Relaxed point defects in CdZn4S5 (I-4)

Each is one defect in a periodic cell, named by the atoms that it adds and removes. Nearby atoms may have rearranged, and its site needn't be the most stable one. Unless it was free, the lattice is the bulk crystal's, which may come from another functional.

One S vacancy (Cd5S24Zn20, charge +2), loosely relaxed in r2SCAN:
49
Lattice="0 8.6606 -5.4922 8.6606 0 -5.4922 -4.3303 -4.3303 -8.2382" pbc="T T T"
Zn 1.667 3.414 -16.457
S 2.452 5.234 -15.186
S 4.322 -0.006 -15.133
S 0.928 1.798 -14.982
Zn 2.655 0.838 -13.774
Cd 4.316 4.324 -13.777
Zn -0.85 2.639 -13.745
Cd -4.256 4.346 -13.72
S 1.767 -0.919 -12.505
S -1.822 0.966 -12.457
S 0.005 4.334 -12.366
S 3.396 2.472 -12.262
S 5.288 -2.451 -12.221
S 5.242 6.085 -12.209
Zn 5.42 2.125 -11.364
Zn 3.247 -2.133 -11.342
Cd -0.052 -0.027 -10.985
Zn -3.477 1.693 -11.002
Zn 1.722 3.526 -11.002
Zn -1.69 5.132 -10.98
Zn 3.485 7 -10.955
Zn 7.008 5.2 -10.914
S -2.526 3.395 -9.72
S 6.18 3.399 -9.683
S 2.52 5.275 -9.733
S 0.921 1.849 -9.576
S -0.963 -1.828 -9.502
S -0.901 6.799 -9.526
S 7.744 6.883 -9.499
Zn -2.667 -0.837 -8.28
Zn 7.863 2.603 -8.266
Zn -0.844 2.685 -8.293
Cd 4.32 4.354 -8.255
Zn 0.789 -2.619 -8.246
Zn 0.9 5.998 -8.237
Zn 6.47 -1.087 -7.864
Zn 2.188 1.066 -7.905
S 1.851 -0.949 -6.986
S -1.744 0.915 -7.026
S 6.837 0.939 -6.967
S 1.831 7.725 -6.982
S -0.012 4.335 -6.862
S 3.39 2.556 -6.743
Cd 0.02 -0.009 -5.452
Zn 5.143 1.664 -5.505
Zn 1.679 3.533 -5.452
S 4.339 0.008 -4.104
S 0.959 1.822 -4.035
Zn 2.632 0.854 -2.734

One S vacancy (Cd5S24Zn20, charge -2), relaxed in r2SCAN:
49
Lattice="0 8.6606 -5.4922 8.6606 0 -5.4922 -4.3303 -4.3303 -8.2382" pbc="T T T"
Zn 1.709 3.42 -16.489
S 2.514 5.211 -15.224
S 4.405 -0.059 -15.026
S 0.881 1.812 -14.994
Zn 2.662 0.819 -13.784
Cd 4.409 4.294 -13.813
Zn -0.916 2.665 -13.724
Cd 4.302 -3.713 -13.154
S 1.717 -0.896 -12.503
S -1.881 0.923 -12.484
S 0.078 4.294 -12.367
S 3.427 2.5 -12.288
S 5.238 6.142 -12.271
Zn 3.502 -2.005 -11.366
Zn -1.642 5.685 -11.41
Cd -0.065 0.029 -11
Zn 5.19 1.622 -11.017
Zn 1.746 3.48 -10.981
Zn 6.97 5.214 -10.974
Zn 3.46 6.955 -10.994
Zn -3.509 1.68 -10.913
S -2.462 3.534 -9.894
S 4.307 -0.182 -9.777
S 6.16 3.366 -9.74
S 2.479 5.295 -9.661
S -0.894 -1.839 -9.547
S 0.935 1.835 -9.53
S 7.758 6.842 -9.524
S -0.886 6.861 -9.451
Zn 0.878 -2.694 -8.297
Zn 6.011 -0.848 -8.27
Zn 2.653 0.749 -8.349
Zn -0.923 2.71 -8.35
Cd 4.34 4.299 -8.25
Zn 7.797 2.654 -8.174
Zn 0.866 6.145 -8.107
Zn -2.23 -1.356 -7.613
S 1.813 -0.957 -6.989
S 6.825 0.899 -6.971
S -1.823 0.964 -7.031
S -0.009 4.329 -6.876
S 3.359 2.436 -6.833
S 1.688 7.871 -6.777
Cd -0.028 0.028 -5.499
Zn 5.172 1.684 -5.541
Zn 1.689 3.442 -5.509
S 4.309 -0.01 -4.113
S 0.925 1.829 -4.006
Zn 2.604 0.812 -2.689

One S vacancy (Cd5S24Zn20, charge -1, atomic moments summing to 0.5 μB), relaxed in r2SCAN:
49
Lattice="0 8.6606 -5.4922 8.6606 0 -5.4922 -4.3303 -4.3303 -8.2382" pbc="T T T"
Zn 1.715 3.427 -16.504
S 2.535 5.225 -15.24
S 4.41 -0.07 -15.019
S 0.906 1.813 -15.014
Zn 2.669 0.841 -13.778
Zn -0.92 2.647 -13.784
Cd 4.403 4.316 -13.778
Cd 4.432 -3.714 -13.185
S 1.757 -0.908 -12.496
S -1.852 0.92 -12.488
S 0.034 4.302 -12.4
S 3.417 2.518 -12.278
S 5.256 6.157 -12.257
Zn -1.756 5.457 -11.317
Zn 3.472 -1.851 -11.208
Cd -0.063 -0.011 -10.985
Zn 5.203 1.673 -11.012
Zn 1.707 3.488 -10.984
Zn 7.002 5.255 -10.967
Zn 3.46 6.959 -10.993
Zn -3.502 1.653 -10.943
S -2.472 3.509 -9.877
S 4.347 -0.126 -9.729
S 6.186 3.401 -9.737
S 2.469 5.292 -9.678
S -0.924 -1.86 -9.495
S 0.936 1.816 -9.536
S 7.803 6.913 -9.531
Zn 0.89 -2.677 -8.289
Zn 2.658 0.779 -8.318
Zn -0.9 2.655 -8.332
Cd 4.337 4.311 -8.268
Zn 6.052 -0.828 -8.217
Zn 7.813 2.646 -8.195
Zn 0.815 6.113 -8.18
Zn -2.466 -1.354 -7.74
S 1.823 -0.95 -6.995
S -1.858 0.882 -7.027
S 6.897 0.914 -6.911
S -0.019 4.314 -6.888
S 3.383 2.456 -6.826
S 1.664 7.835 -6.826
Cd -0.006 0.038 -5.512
Zn 5.18 1.676 -5.537
Zn 1.697 3.448 -5.514
S -0.952 -1.809 -4.05
S 4.315 -0.008 -4.112
S 0.942 1.824 -4.013
Zn 2.61 0.803 -2.69

One Cd vacancy (Cd4S25Zn20, charge -2), relaxed in r2SCAN:
49
Lattice="0 8.6606 -5.4922 8.6606 0 -5.4922 -4.3303 -4.3303 -8.2382" pbc="T T T"
Zn 1.773 3.434 -16.547
S 2.494 5.269 -15.224
S 4.339 0.006 -15.117
S 0.919 1.848 -15.002
Zn 2.626 0.839 -13.757
Zn -0.945 2.675 -13.809
Cd 4.338 4.34 -13.766
S 1.831 -0.935 -12.459
S -1.823 0.933 -12.468
S -0.01 4.326 -12.36
S 5.215 -2.625 -12.345
S 3.402 2.503 -12.272
S 5.264 6.145 -12.268
Zn 3.568 -1.739 -11.056
Zn -3.557 1.726 -11.06
Cd -0.01 -0.016 -11.001
Zn 5.194 1.699 -10.986
Zn 1.691 3.489 -10.998
Zn -1.77 5.226 -11.031
Zn 3.509 6.974 -10.977
Zn 7.016 5.272 -10.928
S -2.497 3.389 -9.73
S 6.183 3.406 -9.729
S 2.502 5.27 -9.712
S 4.343 -0.012 -9.616
S 7.793 6.954 -9.605
S -0.932 -1.823 -9.504
S 0.938 1.828 -9.52
S -0.94 6.821 -9.506
Zn 0.85 -2.646 -8.243
Zn -2.691 -0.944 -8.184
Zn 6.079 -0.782 -8.171
Zn 2.652 0.855 -8.244
Zn -0.86 2.64 -8.247
Zn 7.768 2.558 -8.177
Cd 4.353 4.333 -8.243
Zn 0.881 6.115 -8.186
S 1.835 -0.93 -6.962
S -1.83 0.919 -6.979
S 6.96 0.871 -6.883
S -0.001 4.331 -6.876
S 1.711 7.797 -6.894
S 3.413 2.5 -6.762
Zn 5.28 1.644 -5.557
Cd -0.01 -0.004 -5.468
Zn 1.694 3.471 -5.492
S 4.334 0.019 -4.111
S 0.928 1.835 -4.015
Zn 2.599 0.791 -2.691

One Cd vacancy (Cd4S25Zn20, charge -1, atomic moments summing to 0.7 μB), relaxed in r2SCAN:
49
Lattice="0 8.6606 -5.4922 8.6606 0 -5.4922 -4.3303 -4.3303 -8.2382" pbc="T T T"
Zn 1.767 3.435 -16.53
S 2.493 5.269 -15.223
S 4.335 0.03 -15.12
S 0.907 1.853 -14.996
Zn -0.937 2.681 -13.778
Cd 4.332 4.333 -13.766
Zn 2.626 0.855 -13.747
S 1.838 -0.927 -12.455
S -1.822 0.934 -12.478
S 5.198 -2.629 -12.373
S -0.011 4.334 -12.359
S 3.399 2.512 -12.26
S 5.259 6.133 -12.258
Zn -3.529 1.743 -11.055
Zn 3.565 -1.749 -11.049
Cd -0.008 -0.004 -10.996
Zn 5.197 1.701 -10.988
Zn 1.685 3.494 -10.983
Zn -1.782 5.221 -11.05
Zn 3.495 6.97 -10.981
Zn 7.013 5.26 -10.936
S -2.496 3.4 -9.731
S 6.192 3.397 -9.706
S 2.497 5.277 -9.697
S 4.348 -0.016 -9.618
S 7.781 6.943 -9.596
S -0.93 -1.815 -9.507
S 0.942 1.829 -9.513
S -0.939 6.811 -9.525
Zn 0.85 -2.642 -8.244
Zn -2.681 -0.931 -8.188
Zn 6.063 -0.837 -8.202
Zn 2.653 0.853 -8.243
Zn -0.861 2.637 -8.249
Zn 7.814 2.58 -8.185
Cd 4.349 4.336 -8.24
Zn 0.861 6.1 -8.182
S 1.835 -0.929 -6.967
S -1.832 0.921 -6.98
S 6.914 0.873 -6.931
S 0.004 4.323 -6.872
S 1.72 7.795 -6.912
S 3.442 2.489 -6.76
Cd -0.008 -0.004 -5.481
Zn 5.272 1.65 -5.506
Zn 1.708 3.466 -5.501
S 4.331 0.007 -4.105
S 0.942 1.828 -4.023
Zn 2.608 0.808 -2.687

One Zn vacancy (Cd5S25Zn19, charge -2), loosely relaxed in r2SCAN:
49
Lattice="0 8.6606 -5.4922 8.6606 0 -5.4922 -4.3303 -4.3303 -8.2382" pbc="T T T"
Zn 1.7 3.468 -16.472
S 2.516 5.25 -15.205
S 4.341 -0.003 -15.108
S 0.908 1.835 -14.986
Zn 2.68 0.811 -13.784
Cd 4.341 4.288 -13.75
Zn -0.885 2.643 -13.718
S 1.814 -0.923 -12.439
S -1.817 0.923 -12.449
S 5.308 -2.434 -12.26
S 3.38 2.489 -12.262
S -0.01 4.335 -12.349
S 5.251 6.144 -12.271
Zn 5.24 1.673 -11.057
Zn 3.538 -1.738 -11.026
Zn -3.513 1.646 -10.959
Zn 1.672 3.448 -10.992
Zn -1.779 5.196 -10.998
Zn 6.974 5.201 -10.979
Zn 3.455 6.961 -11.007
Cd -0.042 -0.084 -10.904
S -2.486 3.38 -9.714
S 6.144 3.408 -9.738
S 2.493 5.254 -9.717
S 4.324 0.011 -9.613
S -0.983 -1.838 -9.457
S 0.921 1.828 -9.495
S -0.924 6.84 -9.511
S 7.739 6.872 -9.539
Zn 0.802 -2.631 -8.31
Zn 6.026 -0.854 -8.252
Cd -4.279 -4.204 -8.193
Zn 2.631 0.858 -8.234
Zn -0.894 2.575 -8.172
Zn 7.823 2.707 -8.228
Cd 4.342 4.335 -8.241
Zn 0.848 6.055 -8.234
S 1.818 -0.939 -6.978
S -1.873 0.886 -7.024
S 6.839 0.937 -6.986
S 1.819 7.749 -6.972
S 0.009 4.339 -6.868
S 3.402 2.515 -6.753
Cd -0.084 0.038 -5.559
Zn 5.212 1.706 -5.487
Zn 1.684 3.464 -5.459
S 4.339 -0.013 -4.14
S 0.928 1.799 -4.017
Zn 2.693 0.912 -2.705

One Zn vacancy (Cd5S25Zn19, charge -1, atomic moments summing to 0.7 μB), relaxed in r2SCAN:
49
Lattice="0 8.6606 -5.4922 8.6606 0 -5.4922 -4.3303 -4.3303 -8.2382" pbc="T T T"
Zn 1.697 3.469 -16.467
S 2.5 5.254 -15.198
S 4.313 0.034 -15.14
S 0.93 1.823 -14.987
Zn 2.67 0.827 -13.736
Zn -0.871 2.637 -13.723
Cd 4.334 4.304 -13.739
S -1.813 0.922 -12.454
S 1.823 -0.929 -12.44
S -0.004 4.331 -12.355
S 5.294 -2.467 -12.255
S 3.389 2.501 -12.251
S 5.252 6.152 -12.261
Zn 3.532 -1.736 -11.011
Zn -3.475 1.687 -10.979
Zn 5.247 1.672 -11.047
Zn 1.675 3.453 -10.975
Zn -1.743 5.208 -10.993
Zn 6.974 5.194 -10.985
Zn 3.447 6.963 -11.005
Cd -0.03 -0.07 -10.914
S -2.492 3.402 -9.713
S 6.158 3.405 -9.725
S 2.495 5.258 -9.714
S 4.33 0.011 -9.616
S -0.994 -1.834 -9.478
S 0.916 1.828 -9.493
S 7.739 6.854 -9.52
Zn 0.795 -2.627 -8.294
Zn 6.024 -0.855 -8.25
Cd -4.283 -4.236 -8.208
Zn 2.633 0.858 -8.238
Zn -0.891 2.576 -8.17
Zn 7.825 2.679 -8.23
Cd 4.333 4.327 -8.24
Zn 0.851 6.053 -8.235
S -1.901 0.876 -7.055
S 1.809 -0.934 -6.984
S 6.841 0.932 -6.976
S 1.832 7.742 -6.974
S 0.008 4.337 -6.872
S 3.401 2.509 -6.753
Cd -0.093 0.035 -5.574
Zn 5.204 1.704 -5.486
Zn 1.684 3.462 -5.467
S 4.342 -0.017 -4.135
S -0.922 -1.812 -4.022
S 0.92 1.796 -4.027
Zn 2.681 0.901 -2.716

One interstitial S atom (Cd5S26Zn20, charge -2), loosely relaxed in r2SCAN:
51
Lattice="0 8.6606 -5.4922 8.6606 0 -5.4922 -4.3303 -4.3303 -8.2382" pbc="T T T"
Cd 4.444 4.246 -18.85
Zn 1.697 3.393 -16.6
S 5.281 3.688 -16.392
S 2.342 5.315 -15.318
S 4.292 0.063 -15.177
S 0.924 1.853 -14.984
Cd 4.172 4.293 -13.936
Zn 2.631 0.878 -13.737
Zn -0.822 2.67 -13.645
S 1.856 -0.909 -12.46
S 5.336 -2.193 -12.325
S -1.635 0.933 -12.32
S 3.371 2.511 -12.257
S 0.021 4.398 -12.28
S 4.874 6.328 -12.318
Zn 6.719 4.944 -11.47
Zn -3.7 1.528 -11.353
Zn 3.531 -1.677 -11.005
Zn 5.178 1.676 -11.028
Cd 0.158 0.019 -10.856
Zn 1.742 3.548 -10.95
Zn -1.732 5.255 -10.875
Zn 3.326 7.13 -10.937
S 6.164 3.32 -9.752
S 7.37 6.522 -9.838
S 2.525 5.332 -9.671
S 4.361 0.006 -9.601
S -0.924 -1.759 -9.469
S 1.035 1.897 -9.442
S -0.863 6.878 -9.397
Zn -2.624 -0.656 -8.321
Cd 4.401 4.353 -8.284
Zn 0.846 -2.593 -8.202
Zn 2.717 0.857 -8.204
Zn 7.798 2.602 -8.225
S -2.06 4.154 -8.151
Zn 6.018 -0.855 -8.137
Zn 0.923 5.997 -8.093
Zn -0.485 2.632 -7.883
S 1.702 -0.818 -6.952
S -1.755 0.943 -6.91
S 7.013 0.866 -6.878
S 3.614 2.459 -6.769
S 1.854 7.771 -6.846
S 0.518 4.311 -6.588
Zn 5.342 1.637 -5.48
Cd -0.037 0.04 -5.347
Zn 2.106 3.408 -5.31
S 4.284 0.081 -4.069
S 1.005 1.853 -3.94
Zn 2.633 0.88 -2.617

One interstitial S atom (Cd5S26Zn20, charge -1, atomic moments summing to 0.7 μB), loosely relaxed in r2SCAN:
51
Lattice="0 8.6606 -5.4922 8.6606 0 -5.4922 -4.3303 -4.3303 -8.2382" pbc="T T T"
Cd 4.374 4.299 -19.003
Zn 1.725 3.44 -16.547
S 5.319 3.663 -16.08
S 2.347 5.329 -15.259
S 4.291 0.042 -15.161
S 0.942 1.86 -14.992
Cd 4.12 4.367 -13.751
Zn 2.637 0.882 -13.735
Zn -0.82 2.668 -13.685
S 1.847 -0.908 -12.471
S 5.271 -2.307 -12.328
S -1.672 0.958 -12.347
S 0.006 4.378 -12.291
S 5.04 6.3 -12.268
S 3.369 2.5 -12.228
Zn 6.836 4.997 -11.418
Zn -3.649 1.552 -11.265
Zn 3.487 -1.683 -10.991
Zn 5.187 1.693 -10.996
Cd 0.119 -0.001 -10.888
Zn 1.714 3.533 -10.939
Zn -1.722 5.263 -10.943
Zn 3.413 7.087 -10.914
S 6.183 3.385 -9.782
S 7.493 6.644 -9.772
S 2.526 5.315 -9.673
S 4.37 -0.009 -9.607
S -0.949 -1.768 -9.47
S 1.043 1.848 -9.458
Zn -2.657 -0.722 -8.294
Zn 7.793 2.623 -8.252
S -2.01 4.078 -8.348
Cd 4.405 4.357 -8.276
Zn 0.81 -2.577 -8.19
Zn 6.051 -0.842 -8.187
Zn 2.732 0.847 -8.204
Zn 0.9 6.019 -8.143
Zn -0.515 2.517 -7.938
S 1.794 -0.865 -6.942
S -1.781 0.891 -6.888
S 6.938 0.915 -6.927
S 1.845 7.765 -6.876
S 3.542 2.499 -6.771
S 0.383 4.325 -6.638
Zn 5.281 1.67 -5.491
Cd 0.032 0.034 -5.389
Zn 2.01 3.444 -5.318
S 4.315 0.078 -4.065
S -0.863 -1.773 -3.959
S 0.994 1.859 -3.952
Zn 2.643 0.878 -2.646

One interstitial Cd atom (Cd6S25Zn20, charge +2), loosely relaxed in r2SCAN:
51
Lattice="0 8.6606 -5.4922 8.6606 0 -5.4922 -4.3303 -4.3303 -8.2382" pbc="T T T"
Cd 4.297 4.335 -18.961
Zn 1.693 3.456 -16.444
S 2.516 5.246 -15.233
S 4.332 0.031 -15.078
S 0.923 1.813 -14.99
Zn 2.634 0.879 -13.712
Cd 4.315 4.317 -13.737
Zn -0.741 2.575 -13.611
S 1.827 -0.911 -12.454
S -1.83 0.919 -12.443
S 0.036 4.342 -12.353
S 3.402 2.507 -12.256
S 5.278 -2.437 -12.231
S 5.245 6.133 -12.245
Zn -1.736 5.085 -11.091
Zn 3.447 -1.691 -10.98
Cd 0.014 0.008 -10.961
Zn -3.472 1.689 -10.975
Zn 5.176 1.704 -11.002
Zn 1.721 3.453 -10.975
Zn 6.958 5.192 -10.99
Zn 3.467 6.954 -10.992
S 6.14 3.41 -9.751
S -2.526 3.413 -9.737
S 2.53 5.246 -9.732
S 4.298 0.022 -9.643
S -0.965 6.794 -9.552
S -0.906 -1.816 -9.472
S 0.928 1.842 -9.501
S 7.704 6.775 -9.465
Zn 0.901 -2.657 -8.265
Zn -2.633 -0.844 -8.261
Zn 2.622 0.867 -8.252
Zn -0.878 2.635 -8.298
Zn 0.909 5.852 -8.257
Zn 5.835 -0.903 -8.235
Zn 7.745 2.823 -8.247
Cd 4.346 4.324 -8.239
S 1.877 -0.952 -7.006
S -1.879 0.968 -7.018
S 6.784 0.972 -6.933
S -0.034 4.296 -6.867
S 1.855 7.693 -6.906
S 3.411 2.492 -6.77
Cd -0.008 0.004 -5.756
Zn 1.757 3.57 -5.602
Zn 5.093 1.757 -5.373
S 4.348 -0.031 -4.12
S 0.958 1.874 -4.056
Cd -0.007 -0.001 -2.745
Zn 2.797 0.897 -2.713

One interstitial Cd atom (Cd6S25Zn20, charge +1, atomic moments summing to 0.6 μB), relaxed in r2SCAN:
51
Lattice="0 8.6606 -5.4922 8.6606 0 -5.4922 -4.3303 -4.3303 -8.2382" pbc="T T T"
Cd 4.286 4.316 -19.09
Zn 1.697 3.461 -16.453
S 2.516 5.25 -15.225
S 4.332 -0.008 -15.084
S 0.987 1.794 -14.994
Zn 2.658 0.848 -13.695
Cd 4.33 4.318 -13.741
Zn -0.685 2.57 -13.618
S 1.805 -0.912 -12.429
S -1.802 0.941 -12.429
S 5.249 -2.495 -12.261
S 3.412 2.507 -12.254
S 0.062 4.336 -12.34
S 5.233 6.146 -12.247
Zn -1.751 5.045 -11.09
Zn 3.455 -1.702 -10.992
Zn -3.479 1.659 -10.983
Zn 5.186 1.699 -11
Zn 1.736 3.467 -10.963
Zn 6.959 5.213 -11.001
Zn 3.463 6.978 -10.981
Cd -0.001 0.006 -10.939
S 6.152 3.416 -9.764
S -2.535 3.362 -9.731
S 2.534 5.264 -9.719
S 4.304 0.01 -9.645
S -1.019 6.718 -9.618
S -0.912 -1.826 -9.461
S 0.934 1.848 -9.499
S 7.716 6.795 -9.48
Zn 0.894 -2.658 -8.252
Zn 2.632 0.871 -8.251
Zn -0.869 2.637 -8.278
Zn 7.748 2.752 -8.256
Zn 0.886 5.938 -8.27
Zn -2.639 -0.87 -8.237
Zn 5.886 -0.894 -8.245
Cd 4.364 4.336 -8.245
S 1.864 -0.939 -7.002
S -1.861 0.95 -7.006
S 6.66 1.013 -6.908
S -0.044 4.345 -6.9
S 1.972 7.639 -6.852
S 3.368 2.539 -6.791
Cd 0 0.013 -5.663
Zn 1.727 3.625 -5.597
Zn 5.04 1.776 -5.385
S 4.328 -0.012 -4.095
S 0.995 1.965 -4.095
Cd -0.005 -0.005 -2.738
Zn 2.733 0.878 -2.69

One interstitial Zn atom (Cd5S25Zn21, charge +2), loosely relaxed in r2SCAN:
51
Lattice="0 8.6606 -5.4922 8.6606 0 -5.4922 -4.3303 -4.3303 -8.2382" pbc="T T T"
Zn 1.666 3.483 -16.459
S 2.456 5.314 -15.254
S 4.338 0.033 -15.065
S 0.946 1.848 -14.979
Zn 2.63 0.869 -13.705
Zn -0.829 2.655 -13.734
Cd 4.077 4.285 -13.727
S 1.819 -0.915 -12.467
S -1.822 0.989 -12.427
S 0.04 4.344 -12.363
S 5.252 -2.465 -12.251
S 5.31 6.149 -12.293
S 3.39 2.49 -12.201
Zn -1.676 5.224 -11.133
Zn 3.464 -1.657 -11.005
Cd 0.016 0.002 -10.978
Zn -3.515 1.639 -10.997
Zn 5.197 1.729 -10.957
Zn 1.688 3.482 -10.951
Zn 3.405 7.021 -10.931
Zn 6.982 5.231 -10.795
S 6.176 3.408 -9.684
S -2.483 3.48 -9.657
S 2.562 5.256 -9.722
S 4.316 0.027 -9.619
S -0.934 -1.806 -9.504
S 0.958 1.826 -9.498
S 7.761 6.916 -9.461
Zn 0.839 -2.611 -8.257
Cd -4.311 -4.289 -8.236
Zn -2.627 -0.853 -8.237
Zn 6 -0.689 -8.245
Zn 2.656 0.882 -8.212
Zn -0.794 2.492 -8.217
Zn 7.822 2.675 -8.203
Cd 4.368 4.346 -8.193
Zn -1.762 5.157 -8.187
Zn 1.026 6.087 -8.237
S 1.859 -0.935 -6.983
S -1.843 0.924 -6.933
S 6.861 0.976 -6.945
S 0.007 4.371 -6.856
S 1.852 7.773 -6.942
S 3.403 2.529 -6.742
Cd 0.089 0.12 -5.567
Zn 5.197 1.713 -5.488
Zn 1.819 3.456 -5.363
S 4.342 0.009 -4.132
S -0.898 -1.79 -4.014
S 0.934 1.84 -3.975
Zn 2.669 0.871 -2.734

S in place of one Cd atom (Cd4S26Zn20, charge +2), loosely relaxed in r2SCAN:
50
Lattice="0 8.6606 -5.4922 8.6606 0 -5.4922 -4.3303 -4.3303 -8.2382" pbc="T T T"
Zn 1.682 3.5 -16.482
S 2.531 5.237 -15.215
S 4.299 0.019 -15.128
S 0.91 1.847 -15.022
Zn 2.636 0.906 -13.725
Cd 4.354 4.345 -13.695
S -4.144 4.365 -13.699
Zn -0.763 2.613 -13.618
S 1.828 -0.934 -12.524
S -1.813 0.914 -12.475
S 0.063 4.348 -12.34
S 3.389 2.528 -12.234
S 5.248 6.186 -12.226
Zn 3.329 -1.688 -10.974
Cd 0.051 0.029 -11.008
Zn -3.416 1.681 -10.973
Zn 5.18 1.71 -11.002
Zn 6.954 5.209 -11.002
Zn 3.458 6.989 -10.971
Zn 1.736 3.505 -10.905
Zn -1.607 5.063 -10.929
S 4.336 -0.045 -9.68
S -2.503 3.37 -9.678
S 6.14 3.433 -9.735
S 2.479 5.341 -9.634
S -0.884 -1.81 -9.513
S 0.937 1.834 -9.494
S 7.789 6.851 -9.492
Zn -2.595 -0.772 -8.397
Zn 2.65 0.834 -8.265
Zn 7.778 2.667 -8.275
Zn 0.702 5.934 -8.286
Zn 0.911 -2.627 -8.24
Zn 5.987 -0.866 -8.235
Zn -0.856 2.578 -8.21
Cd 4.314 4.307 -8.225
S -3.397 -2.765 -6.969
S 1.847 -0.931 -6.978
S -1.857 0.866 -6.958
S 6.79 0.967 -7.046
S 3.39 2.478 -6.778
S -0.026 4.304 -6.839
S 1.673 7.872 -6.746
Cd 0.019 -0.02 -5.517
Zn 5.17 1.672 -5.517
Zn 1.706 3.451 -5.503
S -1.004 -1.828 -4.066
S 4.293 0.016 -4.077
S 0.891 1.827 -4.029
Zn 2.631 1.004 -2.792

S in place of one Cd atom (Cd4S26Zn20, charge +1, atomic moments summing to 0.7 μB), loosely relaxed in r2SCAN:
50
Lattice="0 8.6606 -5.4922 8.6606 0 -5.4922 -4.3303 -4.3303 -8.2382" pbc="T T T"
Zn 1.666 3.445 -16.49
S 2.517 5.217 -15.239
S 4.306 -0.005 -15.11
S 0.886 1.828 -14.983
Zn 2.637 0.886 -13.733
Cd 4.339 4.32 -13.73
S -3.908 4.436 -13.672
Zn -0.792 2.624 -13.617
S 1.82 -0.941 -12.522
S -1.853 0.934 -12.467
S 0.081 4.348 -12.332
S 3.397 2.512 -12.247
S 5.216 6.144 -12.244
Zn 3.347 -1.713 -11.002
Cd 0.037 0.059 -11.037
Zn -3.52 1.695 -11.004
Zn 5.175 1.675 -11.007
Zn 6.905 5.185 -10.955
Zn 3.452 6.979 -10.979
Zn 1.762 3.513 -10.916
Zn -1.595 5.106 -10.929
S 4.323 -0.076 -9.688
S -2.512 3.378 -9.718
S 6.115 3.371 -9.726
S 2.482 5.339 -9.614
S -0.862 -1.782 -9.549
S 0.942 1.85 -9.507
S 7.662 6.765 -9.464
Zn -2.579 -0.786 -8.373
Zn 0.899 -2.637 -8.269
Zn 2.642 0.83 -8.273
Zn 5.972 -0.873 -8.214
Zn -0.857 2.628 -8.241
Zn 7.731 2.62 -8.217
Cd 4.33 4.297 -8.213
Zn 0.727 5.972 -8.239
S 1.831 -0.937 -6.986
S -1.836 0.906 -6.981
S 6.747 0.923 -7.02
S -3.265 -2.63 -6.931
S 3.369 2.472 -6.774
S -0.041 4.327 -6.829
S 1.817 7.935 -6.793
Cd 0.017 0.004 -5.51
Zn 5.167 1.662 -5.525
Zn 1.695 3.46 -5.499
S 4.288 0.007 -4.094
S -0.976 -1.809 -4.031
S 0.871 1.848 -4.015
Zn 2.637 1.005 -2.811

S in place of one Cd atom (Cd4S26Zn20, charge +3, atomic moments summing to 0.7 μB), loosely relaxed in r2SCAN:
50
Lattice="0 8.6606 -5.4922 8.6606 0 -5.4922 -4.3303 -4.3303 -8.2382" pbc="T T T"
Zn 1.566 3.641 -16.389
S 4.295 0.072 -15.172
S 2.527 5.293 -15.168
S 0.948 1.865 -15.071
Zn 2.643 0.936 -13.732
Cd 4.348 4.345 -13.684
Zn -0.748 2.592 -13.641
S -4.198 4.27 -13.613
S 1.857 -0.923 -12.535
S -1.766 0.875 -12.489
S 0.052 4.319 -12.338
S 3.387 2.541 -12.234
S 5.256 6.202 -12.223
Zn 6.942 5.136 -11.123
Cd 0.07 -0.014 -10.988
Zn -3.281 1.68 -10.969
Zn 5.18 1.735 -11.012
Zn 3.445 6.971 -10.974
Zn 3.316 -1.642 -10.941
Zn 1.719 3.49 -10.906
Zn -1.591 5.035 -10.908
S 4.354 -0.014 -9.676
S 6.145 3.468 -9.733
S 8.005 7.087 -9.672
S -2.492 3.366 -9.641
S 2.469 5.332 -9.647
S -0.901 -1.842 -9.5
S 0.943 1.814 -9.498
Zn -2.598 -0.743 -8.434
Zn 5.995 -0.887 -8.271
Zn 2.654 0.838 -8.264
Zn 7.798 2.692 -8.295
Zn 0.717 5.934 -8.275
Zn 0.872 -2.614 -8.18
Zn -0.841 2.54 -8.209
Cd 4.296 4.331 -8.24
S 6.651 1.028 -7.108
S 1.857 -0.917 -6.973
S -1.875 0.853 -6.95
S -3.433 -2.87 -6.936
S 0.011 4.268 -6.85
S 3.4 2.486 -6.79
S 1.67 7.766 -6.723
Cd 0.012 -0.04 -5.525
Zn 5.121 1.697 -5.463
Zn 1.71 3.407 -5.474
S -0.992 -1.845 -4.062
S 4.249 0.016 -4.072
S 0.879 1.792 -4.021
Zn 2.568 0.95 -2.729

S in place of one Zn atom (Cd5S26Zn19, charge +2), loosely relaxed in r2SCAN:
50
Lattice="0 8.6606 -5.4922 8.6606 0 -5.4922 -4.3303 -4.3303 -8.2382" pbc="T T T"
Zn 1.683 3.472 -16.478
S 4.124 0.127 -15.253
S 2.547 5.266 -15.246
S 0.88 1.843 -15.038
Zn 2.553 0.897 -13.756
Zn -0.86 2.602 -13.732
Cd 4.36 4.359 -13.713
S 1.8 -0.927 -12.476
S -1.851 0.92 -12.471
S 0.046 4.286 -12.36
S 3.396 2.503 -12.303
S 5.252 6.183 -12.241
Cd -0.026 0.039 -11.023
Zn -3.494 1.73 -11.047
Zn 5.084 1.701 -10.979
Zn 1.746 3.451 -10.965
Zn 6.966 5.219 -11.003
Zn 3.348 -1.577 -10.924
Zn -1.501 5.113 -10.882
Zn 3.487 6.973 -10.944
S 6.148 3.385 -9.815
S -2.52 3.399 -9.73
S 2.503 5.256 -9.714
S 4.342 -0.001 -9.599
S 0.944 1.796 -9.52
S -0.923 6.823 -9.465
S 7.721 6.894 -9.538
S -0.864 -1.887 -9.4
Zn -0.827 2.653 -8.331
Zn 7.746 2.665 -8.283
Cd 4.35 4.312 -8.269
S -2.535 -0.976 -8.157
Zn 6.028 -0.853 -8.205
Zn 2.642 0.871 -8.218
Zn 0.881 5.977 -8.218
Zn 1.02 -2.703 -8.138
S 1.862 -0.922 -6.954
S 6.806 0.977 -6.991
S -1.802 0.816 -6.945
S -0.025 4.28 -6.869
S 1.812 7.715 -6.94
S -3.231 -2.422 -6.807
S 3.394 2.518 -6.773
Cd 8.591 -0.026 -5.595
Zn 5.154 1.694 -5.511
Zn 1.699 3.457 -5.503
Cd 0.11 -0.053 -5.392
S 4.325 0.038 -4.089
S 0.923 1.853 -3.984
Zn 2.568 0.783 -2.769
